Relaxed surfaces of LuYO4 (P3m1)

Miller indices refer to the conventional cell with roughly a = 3.6 Å, c = 6.5 Å. A slab's termination, or an adsorbate's site, needn't be the most stable one. Unless it was free, the lattice is the bulk crystal's, which may come from another functional.

A (0001) slab (4 Lu, 16 O and 4 Y atoms), relaxed in r2SCAN with the first 8 atoms held:
24
Lattice="3.6556 0 0 0 6.3318 0 0 0 29.0082" pbc="T T F"
O 0 0 13.021
O 1.828 3.166 13.021
O 0 0 14.504
O 1.828 3.166 14.504
Lu 0 2.111 15.751
Lu 1.828 5.276 15.751
O 1.828 1.055 16.323
O 0 4.221 16.323
O 0 0.121 7.919
Lu 1.828 5.511 8.771
Lu 0 1.964 9.044
O 0 4.074 9.154
O 1.828 1.17 9.633
O 1.828 5.275 11.032
O 0 2.117 11.234
Y 0 4.23 11.692
Y 1.828 1.059 11.898
O 1.828 5.205 17.915
O 0 2.175 18.037
Y 0 4.303 18.635
Y 1.828 0.93 18.741
O 0 6.286 19.634
O 1.828 3.37 20.095
O 1.828 2.276 20.789

A (01-12) slab (10 Lu, 40 O and 10 Y atoms), relaxed in r2SCAN with the first 24 atoms held:
60
Lattice="7.3113 0 0 0 9.3311 0 0 0 26.9273" pbc="T T F"
Lu 1.828 6.478 11.914
Lu 5.483 6.478 11.914
O 0 4.846 11.985
O 3.656 4.846 11.985
O 0 7.615 12.301
O 3.656 7.615 12.301
O 0 0.932 12.728
O 3.656 0.932 12.728
O 0 3.757 12.992
O 3.656 3.757 12.992
Y 1.828 2.132 13.056
Y 5.483 2.132 13.056
Lu 0 8.626 14.24
Lu 3.656 8.626 14.24
O 1.828 6.994 14.311
O 5.483 6.994 14.311
O 1.828 0.432 14.626
O 5.483 0.432 14.626
O 1.828 3.08 15.054
O 5.483 3.08 15.054
O 1.828 5.905 15.317
O 5.483 5.905 15.317
Y 0 4.28 15.381
Y 3.656 4.28 15.381
O 0.004 3.95 7.643
O 0 5.292 7.824
O 3.656 5.52 8.115
Y 1.936 7.017 8.442
Y 5.375 7.018 8.442
O 0 8.059 8.426
O 3.655 8.34 8.438
Lu 3.656 4.252 9.777
Lu 0 4.114 9.882
O 1.768 5.363 10.032
O 5.544 5.363 10.031
O 1.806 1.371 10.408
O 5.505 1.371 10.41
O 1.849 7.996 10.43
O 5.462 7.996 10.429
O 1.84 2.825 10.511
O 5.471 2.826 10.505
Y 0 9.142 10.556
Y 3.656 9.21 10.598
Lu 1.828 1.423 16.491
O 0.389 8.721 16.581
O 3.267 8.72 16.581
Lu 5.483 1.517 16.688
O 0.058 2.516 16.915
O 3.597 2.516 16.915
Y 1.828 6.95 17.28
O 0.141 5.33 17.362
O 3.515 5.33 17.362
Y 5.483 6.48 17.734
O 3.768 8.123 17.852
O 7.199 8.123 17.852
O 5.484 2.292 18.754
Lu 3.8 3.658 18.797
Lu 7.166 3.658 18.797
O 5.483 5.035 19.27
O 1.828 3.395 19.426
